Relaxed structures from a DFT study of OH adsorbed on Al-terminated Al3Ti(110)

They can include metastable forms and reference structures, such as a clean host or a free molecule. Learned potentials proposed many of the starting structures, and made any amorphous part.

A slab (Al66HOTi18), relaxed in rev-vdW-DF2 with the first 48 atoms held:
86
Lattice="10.842 0 0 -2.7105 12.9145 0 0 0 22.5" pbc="T T F"
Al 1.355 2.152 6
Al 4.066 2.152 6
Al 6.776 2.152 6
Al 9.487 2.152 6
Al -1.355 6.457 6
Al 1.355 6.457 6
Al 4.066 6.457 6
Al 6.776 6.457 6
Al -1.355 10.762 6
Al 1.355 10.762 6
Al 4.066 10.762 6
Al 6.776 10.762 6
Al 0 0 7.355
Ti 2.711 0 7.355
Al 5.421 0 7.355
Ti 8.132 0 7.355
Ti 0 4.305 7.355
Al 2.71 4.305 7.355
Ti 5.421 4.305 7.355
Al 8.132 4.305 7.355
Al 0 8.61 7.355
Ti 2.711 8.61 7.355
Al 5.421 8.61 7.355
Ti 8.131 8.61 7.355
Al 1.355 2.152 8.71
Al 4.066 2.152 8.71
Al 6.776 2.152 8.71
Al 9.487 2.152 8.71
Al -1.355 6.457 8.71
Al 1.355 6.457 8.71
Al 4.066 6.457 8.71
Al 6.776 6.457 8.71
Al -1.355 10.762 8.71
Al 1.355 10.762 8.71
Al 4.066 10.762 8.71
Al 6.776 10.762 8.71
Ti 0 0 10.066
Al 2.711 0 10.066
Ti 5.421 0 10.066
Al 8.132 0 10.066
Al 0 4.305 10.066
Ti 2.71 4.305 10.066
Al 5.421 4.305 10.066
Ti 8.132 4.305 10.066
Ti 0 8.61 10.066
Al 2.711 8.61 10.066
Ti 5.421 8.61 10.066
Al 8.131 8.61 10.066
Al 1.346 2.155 11.418
Al 4.075 2.155 11.418
Al 6.794 2.152 11.428
Al 9.469 2.152 11.429
Al -1.354 6.462 11.404
Al 1.354 6.463 11.406
Al 4.067 6.462 11.405
Al 6.775 6.461 11.405
Al -1.354 10.763 11.409
Al 1.353 10.764 11.41
Al 4.066 10.761 11.405
Al 6.776 10.76 11.404
Ti 5.421 12.874 12.724
Ti 2.711 0.001 12.782
Ti 0.006 4.326 12.774
Ti 5.416 4.325 12.774
Ti 2.71 8.619 12.783
Ti 8.132 8.606 12.79
Al 8.132 4.322 12.883
Al 5.428 0.016 12.98
Al 10.835 0.016 12.984
Al 2.711 4.326 12.957
Al 0 8.621 12.961
Al 5.421 8.619 12.963
Al 1.381 2.167 14.073
Al 4.04 2.167 14.072
Al 6.688 2.236 14.092
Al 9.576 2.236 14.094
Al -1.352 6.462 14.061
Al 1.356 6.468 14.058
Al 4.065 6.468 14.057
Al 6.774 6.462 14.062
Al -1.354 10.771 14.064
Al 1.353 10.771 14.063
Al 4.064 10.769 14.059
Al 6.78 10.769 14.058
O 8.131 1.96 15.308
H 8.131 1.115 15.803

A slab (Al66HOTi18), relaxed in rev-vdW-DF2 with the first 48 atoms held:
86
Lattice="10.842 0 0 -2.7105 12.9145 0 0 0 22.5" pbc="T T F"
Al 1.355 2.152 6
Al 4.066 2.152 6
Al 6.776 2.152 6
Al 9.487 2.152 6
Al -1.355 6.457 6
Al 1.355 6.457 6
Al 4.066 6.457 6
Al 6.776 6.457 6
Al -1.355 10.762 6
Al 1.355 10.762 6
Al 4.066 10.762 6
Al 6.776 10.762 6
Al 0 0 7.355
Ti 2.711 0 7.355
Al 5.421 0 7.355
Ti 8.132 0 7.355
Ti 0 4.305 7.355
Al 2.71 4.305 7.355
Ti 5.421 4.305 7.355
Al 8.132 4.305 7.355
Al 0 8.61 7.355
Ti 2.711 8.61 7.355
Al 5.421 8.61 7.355
Ti 8.131 8.61 7.355
Al 1.355 2.152 8.71
Al 4.066 2.152 8.71
Al 6.776 2.152 8.71
Al 9.487 2.152 8.71
Al -1.355 6.457 8.71
Al 1.355 6.457 8.71
Al 4.066 6.457 8.71
Al 6.776 6.457 8.71
Al -1.355 10.762 8.71
Al 1.355 10.762 8.71
Al 4.066 10.762 8.71
Al 6.776 10.762 8.71
Ti 0 0 10.066
Al 2.711 0 10.066
Ti 5.421 0 10.066
Al 8.132 0 10.066
Al 0 4.305 10.066
Ti 2.71 4.305 10.066
Al 5.421 4.305 10.066
Ti 8.132 4.305 10.066
Ti 0 8.61 10.066
Al 2.711 8.61 10.066
Ti 5.421 8.61 10.066
Al 8.131 8.61 10.066
Al 4.078 2.143 11.423
Al 6.763 2.142 11.423
Al 1.361 2.152 11.416
Al 9.481 2.151 11.417
Al -1.352 6.46 11.411
Al 1.353 6.46 11.411
Al 4.066 6.459 11.404
Al 6.776 6.459 11.405
Al -1.356 10.762 11.407
Al 1.351 10.758 11.404
Al 4.07 10.758 11.405
Al 6.776 10.763 11.406
Ti 5.421 4.34 12.728
Ti -0.001 4.306 12.784
Ti 2.709 8.625 12.792
Ti 8.133 8.611 12.783
Ti -0.007 12.905 12.771
Ti 5.428 12.906 12.771
Al 2.71 12.883 12.851
Al 2.719 4.311 12.991
Al 8.123 4.311 12.99
Al -0.001 8.607 12.965
Al 5.422 8.613 12.963
Al 8.131 12.907 12.961
Al 1.341 2.14 14.071
Al 4.02 2.121 14.106
Al 6.821 2.121 14.105
Al 9.499 2.14 14.071
Al -1.352 6.459 14.065
Al 1.353 6.46 14.066
Al 4.067 6.462 14.06
Al 6.773 6.462 14.059
Al -1.356 10.761 14.058
Al 1.349 10.772 14.062
Al 4.07 10.774 14.064
Al 6.778 10.763 14.058
O 5.421 2.038 15.4
H 5.421 1.298 16.04

A slab (Al66HOTi18), relaxed in rev-vdW-DF2 with the first 48 atoms held:
86
Lattice="10.842 0 0 -2.7105 12.9145 0 0 0 22.5" pbc="T T F"
Al 1.355 2.152 6
Al 4.066 2.152 6
Al 6.776 2.152 6
Al 9.487 2.152 6
Al -1.355 6.457 6
Al 1.355 6.457 6
Al 4.066 6.457 6
Al 6.776 6.457 6
Al -1.355 10.762 6
Al 1.355 10.762 6
Al 4.066 10.762 6
Al 6.776 10.762 6
Al 0 0 7.355
Ti 2.711 0 7.355
Al 5.421 0 7.355
Ti 8.132 0 7.355
Ti 0 4.305 7.355
Al 2.71 4.305 7.355
Ti 5.421 4.305 7.355
Al 8.132 4.305 7.355
Al 0 8.61 7.355
Ti 2.711 8.61 7.355
Al 5.421 8.61 7.355
Ti 8.131 8.61 7.355
Al 1.355 2.152 8.71
Al 4.066 2.152 8.71
Al 6.776 2.152 8.71
Al 9.487 2.152 8.71
Al -1.355 6.457 8.71
Al 1.355 6.457 8.71
Al 4.066 6.457 8.71
Al 6.776 6.457 8.71
Al -1.355 10.762 8.71
Al 1.355 10.762 8.71
Al 4.066 10.762 8.71
Al 6.776 10.762 8.71
Ti 0 0 10.066
Al 2.711 0 10.066
Ti 5.421 0 10.066
Al 8.132 0 10.066
Al 0 4.305 10.066
Ti 2.71 4.305 10.066
Al 5.421 4.305 10.066
Ti 8.132 4.305 10.066
Ti 0 8.61 10.066
Al 2.711 8.61 10.066
Ti 5.421 8.61 10.066
Al 8.131 8.61 10.066
Al 6.786 2.15 11.418
Al 1.337 2.153 11.428
Al 4.056 2.15 11.418
Al 9.504 2.153 11.43
Al -1.354 6.458 11.404
Al 1.354 6.458 11.405
Al 4.068 6.456 11.409
Al 6.775 6.456 11.409
Al -1.354 10.758 11.405
Al 1.354 10.757 11.405
Al 4.066 10.756 11.406
Al 6.774 10.758 11.404
Ti 0 4.344 12.725
Ti 5.421 4.303 12.782
Ti 2.711 8.6 12.783
Ti 8.132 8.613 12.79
Ti 0.006 12.894 12.774
Ti 5.415 12.893 12.774
Al 8.131 12.897 12.882
Al 2.704 4.288 12.98
Al 8.139 4.288 12.985
Al 0 8.6 12.963
Al 5.421 8.598 12.961
Al 2.711 12.893 12.957
Al 1.444 2.067 14.092
Al 4.091 2.137 14.072
Al 6.751 2.137 14.072
Al 9.398 2.067 14.094
Al 4.069 6.448 14.063
Al 6.775 6.448 14.064
Al 1.357 6.45 14.059
Al 9.483 6.45 14.058
Al -1.353 10.757 14.062
Al 1.357 10.751 14.057
Al 4.066 10.75 14.058
Al 6.773 10.757 14.061
O 0.001 2.334 15.311
H 0.001 3.177 15.809
